Relaxed surfaces of Cu2ZnSiTeSe3 (Cm)

Miller indices refer to the conventional cell with roughly a = 8.1 Å, b = 8.0 Å, c = 6.9 Å, beta = 125.0°. A slab's termination, or an adsorbate's site, needn't be the most stable one. Unless it was free, the lattice is the bulk crystal's, which may come from another functional.

A (010) slab (6 Cu, 9 Se, 3 Si, 3 Te and 3 Zn atoms), relaxed in r2SCAN+rVV10:
24
Lattice="6.8555 0 0 -2.2802 6.5368 0 0 0 25.8892" pbc="T T F"
Se 4.636 4.116 7.033
Cu 2.807 3.546 8.183
Te 5.822 0.82 8.665
Si 5.435 3.314 8.926
Se 0.794 4.173 8.962
Zn 1.353 6.432 9.572
Cu 2.206 3.361 10.732
Se 4.473 4.088 10.909
Cu 4.352 6.508 10.919
Se 2.083 0.915 11.103
Si 3.266 0.159 12.945
Se 5.524 0.743 12.945
Zn 5.553 3.212 12.945
Te 1.143 4.169 12.945
Se 2.083 0.915 14.786
Se 4.473 4.088 14.98
Cu 4.352 6.508 14.971
Cu 2.206 3.361 15.157
Zn 1.353 6.432 16.317
Se 0.794 4.173 16.928
Si 5.435 3.314 16.964
Te 5.822 0.82 17.224
Cu 2.807 3.546 17.707
Se 4.636 4.116 18.857

A (221) slab (12 Cu, 18 Se, 6 Si, 6 Te and 6 Zn atoms), relaxed in r2SCAN+rVV10 with the first 16 atoms held:
48
Lattice="5.6123 0 0 -0.0357 15.8215 0 0 0 24.4131" pbc="T T F"
Cu 1.308 0.924 11.114
Se 5.51 2.852 11.198
Zn 1.418 4.83 11.24
Te 5.517 6.965 11.231
Cu 1.462 8.957 11.238
Se -0.002 14.723 11.227
Se 0.03 10.87 11.306
Si 1.297 12.818 11.307
Cu 4.067 10.811 13.107
Te 2.699 1.031 13.223
Cu 4.257 3.022 13.23
Se 2.793 8.789 13.219
Se 2.656 12.739 13.19
Zn 4.177 14.717 13.232
Se 2.824 4.935 13.298
Si 4.092 6.884 13.299
Se 0.155 6.828 6.892
Se 5.487 14.658 6.925
Te 5.434 2.892 7.139
Se 5.432 10.537 7.238
Cu 0.677 12.657 7.753
Zn 1.028 0.662 7.864
Cu 1.118 4.917 7.852
Si 0.758 8.64 8.035
Cu 4.498 6.97 8.911
Cu 4.513 14.862 9.06
Se 2.714 8.701 9.199
Te 2.694 12.965 9.229
Si 4.153 2.933 9.278
Se 2.957 4.932 9.274
Zn 4.145 10.849 9.303
Se 2.96 0.938 9.36
Se 0.053 2.917 15.187
Se 5.443 6.694 15.154
Zn 1.245 8.668 15.191
Te 5.471 10.981 15.22
Si 1.261 0.939 15.296
Se 0.058 14.734 15.262
Cu 1.611 4.838 15.403
Cu 1.708 12.803 15.471
Si 3.336 11.103 16.489
Zn 3.669 3.086 16.63
Cu 3.629 7.078 16.63
Cu 3.734 14.816 16.569
Se 2.545 0.938 17.165
Se 2.562 9.089 17.226
Se 2.785 12.941 17.619
Te 2.594 5.095 17.715

A (111) slab (8 Cu, 12 Se, 4 Si, 4 Te and 4 Zn atoms), relaxed in r2SCAN+rVV10 with the first 12 atoms held:
32
Lattice="5.6123 0 0 2.7586 10.0855 0 0 0 26.251" pbc="T T F"
Se 2.883 0.792 11.094
Cu 7.075 8.988 11.405
Te 5.517 7.035 11.791
Zn 1.418 4.943 12.222
Se 5.51 2.996 12.572
Cu 1.308 1.089 12.871
Se 2.793 9.215 13.38
Si 4.092 7.363 13.835
Se 2.824 5.453 14.219
Cu 4.257 3.564 14.53
Te 2.699 1.61 14.917
Zn 6.971 9.605 15.347
Se 5.525 9.726 7.268
Se 5.766 6.001 7.594
Si 6.394 8.009 8.296
Te 5.374 2.29 8.514
Cu 6.76 4.338 8.894
Zn 1.373 0.357 9.116
Cu 4.478 6.52 9.534
Se 2.709 8.271 9.477
Se 2.964 4.622 10.293
Si 4.174 2.675 10.675
Se 5.552 7.561 15.631
Cu 1.678 5.796 16.317
Se 5.631 3.88 16.469
Si 1.19 1.928 16.922
Cu 3.805 7.691 17.132
Se 2.867 9.972 17.303
Zn 3.631 4.249 17.872
Cu 3.952 0.901 18.235
Te 2.48 6.345 18.664
Se 2.346 2.329 18.864

A (221) slab (18 Cu, 27 Se, 9 Si, 9 Te and 9 Zn atoms), relaxed in r2SCAN+rVV10 with the first 24 atoms held:
72
Lattice="5.6123 0 0 -0.0357 15.8215 0 0 0 30.3896" pbc="T T F"
Cu 4.067 10.811 13.107
Te 2.699 1.031 13.223
Cu 4.257 3.022 13.23
Se 2.793 8.789 13.219
Se 2.656 12.739 13.19
Zn 4.177 14.717 13.232
Se 2.824 4.935 13.298
Si 4.092 6.884 13.299
Cu 1.249 4.876 15.099
Se 5.587 2.854 15.211
Se 5.451 6.805 15.183
Zn 1.359 8.782 15.224
Te 5.458 10.918 15.215
Cu 1.403 12.909 15.222
Si 1.274 0.949 15.291
Se -0.03 14.822 15.29
Cu 4.008 14.763 17.091
Se 2.633 0.87 17.175
Zn 4.153 2.848 17.216
Te 2.64 4.983 17.207
Cu 4.197 6.974 17.214
Se 2.733 12.741 17.204
Se 2.765 8.887 17.282
Si 4.032 10.836 17.283
Se 0.16 6.829 6.899
Se 5.502 14.656 6.901
Te 5.461 2.883 7.119
Se 5.423 10.525 7.249
Cu 0.668 12.646 7.735
Cu 1.136 4.915 7.836
Zn 1.047 0.649 7.851
Si 0.768 8.638 8.044
Cu 4.531 6.973 8.937
Cu 4.499 14.852 9.02
Se 2.99 4.935 9.241
Se 2.73 8.7 9.203
Te 2.682 12.961 9.21
Si 4.178 2.931 9.255
Zn 4.153 10.861 9.324
Se 2.976 0.938 9.354
Cu 1.31 0.896 11.09
Se 5.537 2.865 11.168
Zn 1.484 4.808 11.202
Cu 1.491 8.982 11.233
Se 5.572 14.707 11.205
Te 5.567 6.963 11.252
Se 0.041 10.879 11.322
Si 1.304 12.844 11.307
Cu 1.208 8.816 19.081
Cu 1.395 1.065 19.249
Se 5.525 6.802 19.199
Se 5.392 10.748 19.18
Zn 1.326 12.724 19.235
Te 5.431 14.867 19.187
Se 5.521 2.957 19.3
Si 1.207 4.872 19.271
Se 2.806 0.933 21.179
Se 2.533 4.716 21.158
Zn 3.975 6.669 21.162
Te 2.587 8.991 21.204
Se 2.811 12.745 21.247
Si 3.982 14.776 21.26
Cu 4.32 2.882 21.417
Cu 4.438 10.81 21.463
Si 0.45 9.116 22.473
Cu 0.871 12.827 22.548
Zn 0.806 1.106 22.62
Cu 0.725 5.1 22.636
Se 5.26 14.773 23.131
Se 5.272 7.111 23.214
Se 5.529 10.96 23.604
Te 5.33 3.101 23.717
